Relaxed structures: CaNiPN

Films of CaNiPN with (100) faces were cut to different thicknesses. Each has the bulk's composition, and bare surfaces. Indices refer to the conventional cell of the ordered crystal (P4/nmm). The in-plane lattice was held at the bulk's, and all atoms relaxed.

CaNiPN (P4/nmm), relaxed in PBEsol:
{"group": "P4/nmm", "origin": 2, "cell": {"a": 3.62, "c": 8.08}, "sites": [["Ca", "2c", 0.25, 0.25, 0.6504], ["N", "2c", 0.25, 0.25, 0.3605], ["Ni", "2a", 0.25, 0.75, 0], ["P", "2c", 0.25, 0.25, 0.1574]]}

CaNiPN (P4/nmm), relaxed in r2SCAN+rVV10:
{"group": "P4/nmm", "origin": 2, "cell": {"a": 3.626, "c": 8.104}, "sites": [["Ca", "2c", 0.25, 0.25, 0.6504], ["N", "2c", 0.25, 0.25, 0.3592], ["Ni", "2a", 0.25, 0.75, 0], ["P", "2c", 0.25, 0.25, 0.1571]]}

The (100) surface of CaNiPN (P4/nmm), 5.4 Å film, relaxed in r2SCAN:
12
Lattice="3.6395 0 0 0 8.119 0 0 0 16.6173" pbc="T T F"
P 0 1.324 6.415
N 0 2.912 6.625
Ni 1.82 0.196 6.696
Ca 0 5.165 6.655
Ca 1.82 2.766 8.309
N 1.82 5.155 8.309
P 1.82 6.84 8.309
Ni 0 8.008 8.309
Ni 1.82 0.196 9.921
N 0 2.912 9.992
Ca 0 5.165 9.962
P 0 1.324 10.202

The (100) surface of CaNiPN (P4/nmm), 5.4 Å film, relaxed in PBEsol:
12
Lattice="3.6202 0 0 0 8.0796 0 0 0 16.6173" pbc="T T F"
P 0 1.317 6.419
N 0 2.91 6.633
Ni 1.81 0.186 6.691
Ca 0 5.143 6.669
Ca 1.81 2.749 8.309
N 1.81 5.117 8.309
P 1.81 6.804 8.309
Ni 0 7.978 8.309
Ni 1.81 0.186 9.926
Ca 0 5.143 9.949
N 0 2.91 9.984
P 0 1.317 10.198

The (100) surface of CaNiPN (P4/nmm), 5.4 Å film, relaxed in r2SCAN+rVV10:
12
Lattice="3.626 0 0 0 8.1041 0 0 0 16.6173" pbc="T T F"
P 0 1.321 6.414
N 0 2.909 6.625
Ni 1.813 0.19 6.694
Ca 0 5.16 6.652
Ca 1.813 2.761 8.309
N 1.813 5.143 8.309
P 1.813 6.825 8.309
Ni 0 7.998 8.309
Ni 1.813 0.19 9.923
N 0 2.909 9.992
Ca 0 5.16 9.965
P 0 1.321 10.203

The (100) surface of CaNiPN (P4/nmm), 7.2 Å film, relaxed in r2SCAN:
16
Lattice="3.6395 0 0 0 8.119 0 0 0 18.4259" pbc="T T F"
P 0 1.375 6.423
Ni 1.82 0.256 6.668
N 0 2.966 6.656
Ca 0 5.231 6.662
N 1.82 5.225 8.23
Ca 1.82 2.83 8.272
P 1.82 6.884 8.285
Ni 0 8.104 8.308
Ni 1.82 0.015 10.117
P 0 1.235 10.141
N 0 2.894 10.196
Ca 0 5.289 10.154
Ca 1.82 2.888 11.764
N 1.82 5.153 11.77
Ni 0 7.863 11.758
P 1.82 6.744 12.003

The (100) surface of CaNiPN (P4/nmm), 7.2 Å film, relaxed in PBEsol:
16
Lattice="3.6202 0 0 0 8.0796 0 0 0 18.4259" pbc="T T F"
P 0 1.365 6.43
Ni 1.81 0.242 6.667
N 0 2.961 6.67
Ca 0 5.207 6.681
N 1.81 5.184 8.235
Ca 1.81 2.813 8.277
P 1.81 6.846 8.29
Ni 0 8.065 8.31
Ni 1.81 0.015 10.116
P 0 1.234 10.136
Ca 0 5.267 10.149
N 0 2.896 10.191
Ca 1.81 2.873 11.745
N 1.81 5.119 11.756
Ni 0 7.838 11.759
P 1.81 6.714 11.996

The (100) surface of CaNiPN (P4/nmm), 7.2 Å film, relaxed in r2SCAN+rVV10:
16
Lattice="3.626 0 0 0 8.1041 0 0 0 18.4259" pbc="T T F"
P 0 1.371 6.425
Ni 1.813 0.246 6.668
N 0 2.962 6.656
Ca 0 5.225 6.658
N 1.813 5.211 8.236
Ca 1.813 2.824 8.277
P 1.813 6.868 8.289
Ni 0 8.09 8.31
Ni 1.813 0.014 10.116
P 0 1.236 10.137
Ca 0 5.28 10.149
N 0 2.893 10.19
Ca 1.813 2.879 11.768
N 1.813 5.142 11.769
Ni 0 7.858 11.758
P 1.813 6.733 12.001

The (100) surface of CaNiPN (P4/nmm), 9.0 Å film, relaxed in r2SCAN:
20
Lattice="3.6395 0 0 0 8.119 0 0 0 20.2345" pbc="T T F"
P 0 1.341 6.408
Ni 1.82 0.207 6.644
N 0 2.93 6.635
Ca 0 5.185 6.655
N 1.82 5.18 8.244
Ca 1.82 2.797 8.285
P 1.82 6.846 8.284
Ni 0 8.066 8.29
P 0 1.238 10.117
N 0 2.87 10.117
Ca 0 5.264 10.117
Ni 1.82 8.08 10.117
Ca 1.82 2.797 11.95
Ni 0 8.066 11.944
N 1.82 5.18 11.99
P 1.82 6.846 11.95
Ni 1.82 0.207 13.59
N 0 2.93 13.6
Ca 0 5.185 13.579
P 0 1.341 13.827

The (100) surface of CaNiPN (P4/nmm), 9.0 Å film, relaxed in PBEsol:
20
Lattice="3.6202 0 0 0 8.0796 0 0 0 20.2345" pbc="T T F"
P 0 1.334 6.421
Ni 1.81 0.195 6.65
N 0 2.927 6.654
Ca 0 5.163 6.678
Ca 1.81 2.781 8.296
N 1.81 5.141 8.254
P 1.81 6.809 8.293
Ni 0 8.031 8.297
P 0 1.238 10.117
N 0 2.873 10.117
Ca 0 5.24 10.117
Ni 1.81 8.043 10.117
Ca 1.81 2.781 11.939
P 1.81 6.809 11.941
Ni 0 8.031 11.937
N 1.81 5.141 11.98
Ni 1.81 0.195 13.584
N 0 2.927 13.581
Ca 0 5.163 13.557
P 0 1.334 13.813

The (100) surface of CaNiPN (P4/nmm), 9.0 Å film, relaxed in r2SCAN+rVV10:
20
Lattice="3.626 0 0 0 8.1041 0 0 0 20.2345" pbc="T T F"
P 0 1.338 6.415
Ni 1.813 0.199 6.649
N 0 2.927 6.639
Ca 0 5.181 6.654
Ca 1.813 2.791 8.291
N 1.813 5.167 8.253
P 1.813 6.83 8.29
Ni 0 8.054 8.297
P 0 1.24 10.117
N 0 2.871 10.117
Ca 0 5.255 10.117
Ni 1.813 8.067 10.117
Ca 1.813 2.791 11.944
P 1.813 6.83 11.945
Ni 0 8.054 11.937
N 1.813 5.167 11.981
Ni 1.813 0.199 13.585
N 0 2.927 13.596
Ca 0 5.181 13.581
P 0 1.338 13.82

The (100) surface of CaNiPN (P4/nmm), 10.9 Å film, relaxed in r2SCAN:
24
Lattice="3.6395 0 0 0 8.119 0 0 0 22.0432" pbc="T T F"
P 0 1.38 6.409
Ni 1.82 0.245 6.649
N 0 2.968 6.636
Ca 0 5.22 6.65
N 1.82 5.215 8.223
Ca 1.82 2.839 8.283
P 1.82 6.876 8.28
Ni 0 8.104 8.285
Ni 1.82 0.001 10.095
P 0 1.271 10.121
N 0 2.909 10.134
Ca 0 5.297 10.135
Ca 1.82 2.822 11.909
N 1.82 5.21 11.909
P 1.82 6.848 11.923
Ni 0 8.118 11.948
Ni 1.82 0.015 13.758
P 0 1.243 13.763
N 0 2.904 13.82
Ca 0 5.28 13.76
Ca 1.82 2.899 15.393
N 1.82 5.151 15.407
Ni 0 7.874 15.394
P 1.82 6.739 15.634

The (100) surface of CaNiPN (P4/nmm), 10.9 Å film, relaxed in PBEsol:
24
Lattice="3.6202 0 0 0 8.0796 0 0 0 22.0432" pbc="T T F"
P 0 1.37 6.425
Ni 1.81 0.232 6.657
N 0 2.962 6.661
Ca 0 5.196 6.68
N 1.81 5.174 8.238
Ca 1.81 2.82 8.299
P 1.81 6.838 8.293
Ni 0 8.066 8.295
Ni 1.81 0.001 10.099
P 0 1.268 10.125
N 0 2.91 10.14
Ca 0 5.272 10.141
Ca 1.81 2.807 11.902
N 1.81 5.17 11.904
P 1.81 6.811 11.919
Ni 0 8.078 11.944
Ni 1.81 0.014 13.748
Ca 0 5.26 13.744
P 0 1.242 13.75
N 0 2.905 13.805
Ca 1.81 2.884 15.363
N 1.81 5.117 15.382
Ni 0 7.847 15.386
P 1.81 6.709 15.618

The (100) surface of CaNiPN (P4/nmm), 10.9 Å film, relaxed in r2SCAN+rVV10:
24
Lattice="3.626 0 0 0 8.1041 0 0 0 22.0432" pbc="T T F"
P 0 1.376 6.417
N 0 2.963 6.644
Ni 1.813 0.235 6.655
Ca 0 5.214 6.654
N 1.813 5.2 8.236
Ca 1.813 2.831 8.293
P 1.813 6.859 8.289
Ni 0 8.091 8.293
Ni 1.813 0.001 10.098
P 0 1.271 10.123
N 0 2.908 10.136
Ca 0 5.287 10.135
Ca 1.813 2.817 11.908
N 1.813 5.196 11.907
P 1.813 6.833 11.92
Ni 0 8.103 11.945
Ni 1.813 0.013 13.75
P 0 1.245 13.754
N 0 2.904 13.807
Ca 0 5.273 13.75
Ca 1.813 2.89 15.39
N 1.813 5.141 15.399
Ni 0 7.869 15.388
P 1.813 6.729 15.626
